Relaxed crystal structures

Cr2N (P-31m), relaxed in PBEsol:
{"group": "P-31m", "cell": {"a": 4.721, "c": 4.355}, "sites": [["Cr", "6k", 0.3261, 0, 0.2536], ["N", "1a", 0, 0, 0], ["N", "2d", "1/3", "2/3", 0.5]]}

Fe2N (P-31m), relaxed in r2SCAN:
{"group": "P-31m", "cell": {"a": 4.902, "c": 4.362}, "sites": [["Fe", "6k", 0.3426, 0, 0.2384], ["N", "1a", 0, 0, 0], ["N", "2d", "1/3", "2/3", 0.5]]}

Co2N (Pn-3m), relaxed in r2SCAN:
{"group": "Pn-3m", "origin": 2, "cell": {"a": 4.157}, "sites": [["Co", "4b", 0, 0, 0], ["N", "2a", 0.25, 0.25, 0.25]]}

Co2N (P-4m2), relaxed in r2SCAN:
{"group": "P-4m2", "cell": {"a": 2.666, "c": 4.216}, "sites": [["Co", "2g", 0, 0.5, 0.2925], ["N", "1a", 0, 0, 0]]}

Co2N (Cmmm), relaxed in r2SCAN:
{"group": "Cmmm", "cell": {"a": 5.565, "b": 7.327, "c": 2.782}, "sites": [["Co", "4g", 0.2405, 0, 0], ["Co", "4j", 0, 0.253, 0.5], ["N", "4e", 0.25, 0.25, 0]]}

Co2N (Cmmm), relaxed in PBEsol:
{"group": "Cmmm", "cell": {"a": 5.486, "b": 7.184, "c": 2.716}, "sites": [["Co", "4g", 0.2327, 0, 0], ["Co", "4j", 0, 0.272, 0.5], ["N", "4e", 0.25, 0.25, 0]]}
